Relaxed crystal structures

Ge2SiO6 (C2), relaxed in r2SCANh:
{"group": "C2", "cell": {"a": 8.496, "b": 5.014, "c": 5.563, "beta": 89.7}, "sites": [["Si", "2a", 0, 0.457, 0], ["Ge", "4c", 0.2281, 0.7722, 0.6707], ["O", "4c", 0.1434, 0.2701, 0.0879], ["O", "4c", 0.0517, 0.6418, 0.7735], ["O", "4c", 0.8075, 0.0923, 0.4325]]}

Mo3Si2O13 (P1), relaxed in r2SCAN:
{"group": "P1", "cell": {"a": 5.354, "b": 6.595, "c": 7.727, "alpha": 94.78, "beta": 70.66, "gamma": 90.32}, "sites": [["Mo", "1a", 0.035, 0.005, 0], ["Mo", "1a", 0.4339, 0.3596, 0.2104], ["Mo", "1a", 0.6256, 0.6331, 0.7798], ["Si", "1a", 0.8657, 0.6755, 0.341], ["Si", "1a", 0.1602, 0.3237, 0.6512], ["O", "1a", 0.1497, 0.1998, 0.1187], ["O", "1a", 0.8158, 0.794, 0.8753], ["O", "1a", 0.6508, 0.1549, 0.0941], ["O", "1a", 0.3166, 0.8481, 0.9024], ["O", "1a", 0.6705, 0.5058, 0.2894], ["O", "1a", 0.3492, 0.4859, 0.7081], ["O", "1a", 0.143, 0.566, 0.3145], ["O", "1a", 0.8749, 0.4297, 0.6716], ["O", "1a", 0.8876, 0.8561, 0.2077], ["O", "1a", 0.0882, 0.1391, 0.7844], ["O", "1a", 0.2921, 0.237, 0.4368], ["O", "1a", 0.7199, 0.7591, 0.5548], ["O", "1a", 0.498, 0.4973, -0.0017]]}

Mn2SiO6 (P42/mnm), relaxed in r2SCAN:
{"group": "P4_2/mnm", "cell": {"a": 4.324, "c": 8.379}, "sites": [["Si", "2a", 0, 0, 0], ["Mn", "4e", 0, 0, 0.3347], ["O", "4f", 0.2953, 0.2953, 0], ["O", "8j", 0.3104, 0.3104, 0.3411]]}

MoSiO5 (Cc), relaxed in r2SCAN:
{"group": "Cc", "cell": {"a": 7.488, "b": 7.196, "c": 7.802, "beta": 121.52}, "sites": [["Mo", "4a", 0, 0.5186, 0.04], ["Si", "4a", 0.0016, 0.1232, 0.2503], ["O", "4a", 0.0003, 0.5901, 0.2468], ["O", "4a", 0.2073, -0.0069, 0.3476], ["O", "4a", 0.7931, -0.0038, 0.1486], ["O", "4a", -0.0056, 0.2598, 0.0805], ["O", "4a", 1.0069, 0.2518, 0.4252]]}
